Relaxed surfaces of ZrNiGe (Pnma)

Miller indices refer to the conventional cell with roughly a = 6.6 Å, b = 3.9 Å, c = 7.3 Å. A slab's termination, or an adsorbate's site, needn't be the most stable one. Unless it was free, the lattice is the bulk crystal's, which may come from another functional.

A (210) slab (12 Ge, 12 Ni and 12 Zr atoms), relaxed in r2SCAN:
36
Lattice="7.3284 0 0 0 10.1597 0 0 0 21.4376" pbc="T T F"
Ge 0.881 0.401 7.486
Ge 2.783 5.481 7.486
Zr 2.193 2.842 7.804
Zr 1.471 7.922 7.804
Ni 0.527 5.002 8.353
Ni 3.137 10.082 8.353
Ni 6.909 2.182 8.54
Ni 4.084 7.262 8.54
Ge 4.53 1.8 8.647
Ge 6.463 6.88 8.647
Zr 5.094 4.5 8.715
Zr 5.898 9.58 8.715
Ge 0.828 3.413 10.105
Ge 2.837 8.493 10.105
Zr 1.444 0.722 10.286
Zr 2.22 5.802 10.286
Ni 3.209 2.73 10.556
Ni 0.455 7.81 10.556
Ni 4.12 0.232 10.882
Ni 6.873 5.312 10.882
Zr 5.884 2.24 11.152
Zr 5.108 7.32 11.152
Ge 4.492 4.629 11.333
Ge 6.501 9.709 11.333
Zr 1.43 3.542 12.723
Zr 2.234 8.622 12.723
Ge 2.798 1.162 12.79
Ge 0.866 6.242 12.79
Ni 0.42 0.78 12.897
Ni 3.245 5.86 12.897
Ni 4.191 3.04 13.084
Ni 6.801 8.12 13.084
Zr 5.135 0.12 13.633
Zr 5.857 5.2 13.633
Ge 6.447 2.561 13.952
Ge 4.545 7.641 13.952

A (210) slab with OH added as an adsorbate (12 Ge, 1 H, 12 Ni, 1 O and 12 Zr atoms), relaxed in r2SCAN with the first 18 atoms held:
38
Lattice="7.3284 0 0 0 10.1597 0 0 0 21.4376" pbc="T T F"
Ge 0.881 0.401 6.236
Ge 2.783 5.481 6.236
Zr 2.193 2.842 6.554
Zr 1.471 7.922 6.554
Ni 0.527 5.002 7.103
Ni 3.137 10.082 7.103
Ni 6.909 2.182 7.29
Ni 4.084 7.262 7.29
Ge 4.53 1.8 7.397
Ge 6.463 6.88 7.397
Zr 5.094 4.5 7.465
Zr 5.898 9.58 7.465
Ge 0.828 3.413 8.855
Ge 2.837 8.493 8.855
Zr 1.444 0.722 9.036
Zr 2.22 5.802 9.036
Ni 3.209 2.73 9.306
Ni 0.455 7.81 9.306
Ni 4.123 0.224 9.59
Ni 6.871 5.32 9.606
Zr 5.876 2.232 9.909
Zr 5.12 7.328 9.886
Ge 4.497 4.63 10.071
Ge 6.489 9.715 10.138
Ge 2.857 1.166 11.51
Zr 1.455 3.545 11.465
Ge 0.849 6.257 11.514
Zr 2.219 8.637 11.468
Ni 3.22 5.836 11.624
Ni 0.443 0.783 11.672
Ni 4.206 3.079 11.84
Ni 6.769 8.129 11.863
Zr 5.862 5.209 12.378
Ge 6.486 2.613 12.638
Ge 4.503 7.579 12.648
Zr 5.142 0.129 12.72
O 5.068 0.136 14.631
H 4.989 10.102 15.562

A (210) slab with OH added as an adsorbate (12 Ge, 1 H, 12 Ni, 1 O and 12 Zr atoms), relaxed in r2SCAN with the first 18 atoms held:
38
Lattice="7.3284 0 0 0 10.1597 0 0 0 21.4376" pbc="T T F"
Ge 0.881 0.401 6.236
Ge 2.783 5.481 6.236
Zr 2.193 2.842 6.554
Zr 1.471 7.922 6.554
Ni 0.527 5.002 7.103
Ni 3.137 10.082 7.103
Ni 6.909 2.182 7.29
Ni 4.084 7.262 7.29
Ge 4.53 1.8 7.397
Ge 6.463 6.88 7.397
Zr 5.094 4.5 7.465
Zr 5.898 9.58 7.465
Ge 0.828 3.413 8.855
Ge 2.837 8.493 8.855
Zr 1.444 0.722 9.036
Zr 2.22 5.802 9.036
Ni 3.209 2.73 9.306
Ni 0.455 7.81 9.306
Ni 4.127 0.216 9.615
Ni 6.854 5.282 9.595
Zr 5.902 2.233 9.931
Zr 5.112 7.326 9.936
Ge 4.487 4.635 10.08
Ge 6.495 9.707 10.092
Ge 0.833 6.229 11.444
Ge 2.853 1.219 11.462
Zr 1.421 3.548 11.467
Zr 2.181 8.671 11.555
Ni 0.44 0.89 11.664
Ni 3.23 5.877 11.659
Ni 4.195 3.105 11.855
Ni 6.727 8.04 11.906
Zr 5.133 0.155 12.376
Zr 5.832 5.234 12.394
Ge 4.474 7.675 12.73
Ge 6.418 2.62 12.751
O 0.674 9.354 12.946
H 0.768 9.416 13.901
